Relaxed structures: Al

In pure Al, a fraction x of the Al atoms was replaced by In. Every composition used one cell of 8 atoms, and the atoms and the lattice relaxed.

Al (P63/mmc), relaxed in mBEEF (VASP):
{"group": "P6_3/mmc", "cell": {"a": 2.836, "c": 4.665}, "sites": [["Al", "2c", "1/3", "2/3", 0.25]]}

Al (P63/mmc), relaxed in vdW-DF-C09 (SIESTA):
{"group": "P6_3/mmc", "cell": {"a": 2.842, "c": 4.74}, "sites": [["Al", "2c", "1/3", "2/3", 0.25]]}

Al5In3 (Amm2), unstable to distortion according to a learned potential, relaxed in r2SCAN (our DFT code) (doubtful: it relaxed to a cell whose proportions differ from the given one's by over 8%):
{"group": "Amm2", "cell": {"a": 4.289, "b": 5.607, "c": 14.513}, "sites": [["Al", "2a", 0, 0, 0.6239], ["Al", "4d", 0, 0.2392, 0.9524], ["Al", "4e", 0.5, 0.2376, 0.0702], ["In", "2a", 0, 0, 0.1975], ["In", "2b", 0.5, 0, 0.3627], ["In", "2b", 0.5, 0, 0.7708]]}

Al5In3 (Amm2), unstable to distortion according to a learned potential, relaxed in mBEEF (VASP):
{"group": "Amm2", "cell": {"a": 4.274, "b": 5.809, "c": 13.612}, "sites": [["Al", "2a", 0, 0, 0.6181], ["Al", "4d", 0, 0.2249, 0.9445], ["Al", "4e", 0.5, 0.2297, 0.0727], ["In", "2a", 0, 0, 0.2029], ["In", "2b", 0.5, 0, 0.3665], ["In", "2b", 0.5, 0, 0.7781]]}

Al5In3 (Amm2), unstable to distortion according to a learned potential, relaxed in HSE06 (our DFT code):
{"group": "Amm2", "cell": {"a": 4.305, "b": 5.813, "c": 13.965}, "sites": [["Al", "2b", 0.5, 0, 0.1209], ["Al", "4d", 0, 0.2335, 0.5705], ["Al", "4e", 0.5, 0.2289, 0.447], ["In", "2a", 0, 0, 0.2778], ["In", "2a", 0, 0, 0.8669], ["In", "2b", 0.5, 0, 0.6993]]}

Al5In3 (Amm2), unstable to distortion according to a learned potential, relaxed in vdW-DF-C09 (SIESTA):
{"group": "Amm2", "cell": {"a": 4.331, "b": 5.854, "c": 13.659}, "sites": [["Al", "2b", 0.5, 0, 0.125], ["Al", "4d", 0, 0.2331, 0.5714], ["Al", "4e", 0.5, 0.2284, 0.4432], ["In", "2a", 0, 0, 0.2825], ["In", "2a", 0, 0, 0.8639], ["In", "2b", 0.5, 0, 0.6995]]}

Al3In5 (Amm2), unstable to distortion according to a learned potential, relaxed in PBEsol (our DFT code):
{"group": "Amm2", "cell": {"a": 5.196, "b": 6.353, "c": 10.886}, "sites": [["Al", "2a", 0, 0, 0.827], ["Al", "2b", 0.5, 0, 0.1655], ["Al", "2b", 0.5, 0, 0.6717], ["In", "2a", 0, 0, 0.3326], ["In", "4d", 0, 0.2497, 0.0872], ["In", "4e", 0.5, 0.2453, 0.9144]]}

Al3In5 (Amm2), unstable to distortion according to a learned potential, relaxed in r2SCAN (our DFT code):
{"group": "Amm2", "cell": {"a": 5.234, "b": 6.372, "c": 10.93}, "sites": [["Al", "2a", 0, 0, 0.1663], ["Al", "2a", 0, 0, 0.6758], ["Al", "2b", 0.5, 0, 0.8225], ["In", "2b", 0.5, 0, 0.3319], ["In", "4d", 0, 0.2454, 0.9153], ["In", "4e", 0.5, 0.2486, 0.0864]]}

Al3In5 (Amm2), unstable to distortion according to a learned potential, relaxed in mBEEF (VASP):
{"group": "Amm2", "cell": {"a": 5.191, "b": 6.356, "c": 10.813}, "sites": [["Al", "2a", 0, 0, 0.1638], ["Al", "2a", 0, 0, 0.6679], ["Al", "2b", 0.5, 0, 0.8314], ["In", "2b", 0.5, 0, 0.3338], ["In", "4d", 0, 0.2438, 0.9116], ["In", "4e", 0.5, 0.2492, 0.59]]}

Al3In5 (Amm2), unstable to distortion according to a learned potential, relaxed in HSE06 (our DFT code):
{"group": "Amm2", "cell": {"a": 5.427, "b": 6.29, "c": 10.895}, "sites": [["Al", "2a", 0, 0, 0.1666], ["Al", "2a", 0, 0, 0.6724], ["Al", "2b", 0.5, 0, 0.8267], ["In", "2b", 0.5, 0, 0.3317], ["In", "4d", 0, 0.2465, 0.9155], ["In", "4e", 0.5, 0.2498, 0.0858]]}

Al3In5 (Amm2), unstable to distortion according to a learned potential, relaxed in HISS (our DFT code):
{"group": "Amm2", "cell": {"a": 5.412, "b": 6.25, "c": 10.823}, "sites": [["Al", "2a", 0, 0, 0.1666], ["Al", "2a", 0, 0, 0.6722], ["Al", "2b", 0.5, 0, 0.8269], ["In", "2b", 0.5, 0, 0.3318], ["In", "4d", 0, 0.2466, 0.9155], ["In", "4e", 0.5, 0.2498, 0.0858]]}

Al3In5 (Amm2), unstable to distortion according to a learned potential, relaxed in vdW-DF-C09 (SIESTA):
{"group": "Amm2", "cell": {"a": 5.253, "b": 6.39, "c": 11.026}, "sites": [["Al", "2a", 0, 0, 0.1661], ["Al", "2a", 0, 0, 0.6732], ["Al", "2b", 0.5, 0, 0.8254], ["In", "2b", 0.5, 0, 0.332], ["In", "4d", 0, 0.2456, 0.9153], ["In", "4e", 0.5, 0.2494, 0.0863]]}

AlIn3 (P63/mmc), unstable to distortion according to a learned potential, relaxed in PBEsol (our DFT code):
{"group": "P6_3/mmc", "cell": {"a": 6.431, "c": 5.267}, "sites": [["Al", "2d", "1/3", "2/3", 0.75], ["In", "6h", 0.1695, 0.339, 0.25]]}

AlIn3 (P63/mmc), unstable to distortion according to a learned potential, relaxed in r2SCAN (our DFT code):
{"group": "P6_3/mmc", "cell": {"a": 6.45, "c": 5.341}, "sites": [["Al", "2c", "1/3", "2/3", 0.25], ["In", "6h", 0.1697, 0.3394, 0.75]]}

AlIn3 (P63/mmc), unstable to distortion according to a learned potential, relaxed in HSE06 (our DFT code):
{"group": "P6_3/mmc", "cell": {"a": 6.407, "c": 5.522}, "sites": [["Al", "2d", "1/3", "2/3", 0.75], ["In", "6h", 0.1689, 0.3379, 0.25]]}

AlIn3 (P63/mmc), unstable to distortion according to a learned potential, relaxed in vdW-DF-C09 (SIESTA):
{"group": "P6_3/mmc", "cell": {"a": 6.483, "c": 5.336}, "sites": [["Al", "2d", "1/3", "2/3", 0.75], ["In", "6h", 0.1694, 0.3388, 0.25]]}

In (P63/mmc), relaxed in mBEEF (VASP):
{"group": "P6_3/mmc", "cell": {"a": 3.338, "c": 5.465}, "sites": [["In", "2c", "1/3", "2/3", 0.25]]}

In (P63/mmc), relaxed in HISS (our DFT code):
{"group": "P6_3/mmc", "cell": {"a": 3.339, "c": 5.5}, "sites": [["In", "2c", "1/3", "2/3", 0.25]]}

In (P63/mmc), relaxed in vdW-DF-C09 (SIESTA):
{"group": "P6_3/mmc", "cell": {"a": 3.34, "c": 5.475}, "sites": [["In", "2c", "1/3", "2/3", 0.25]]}
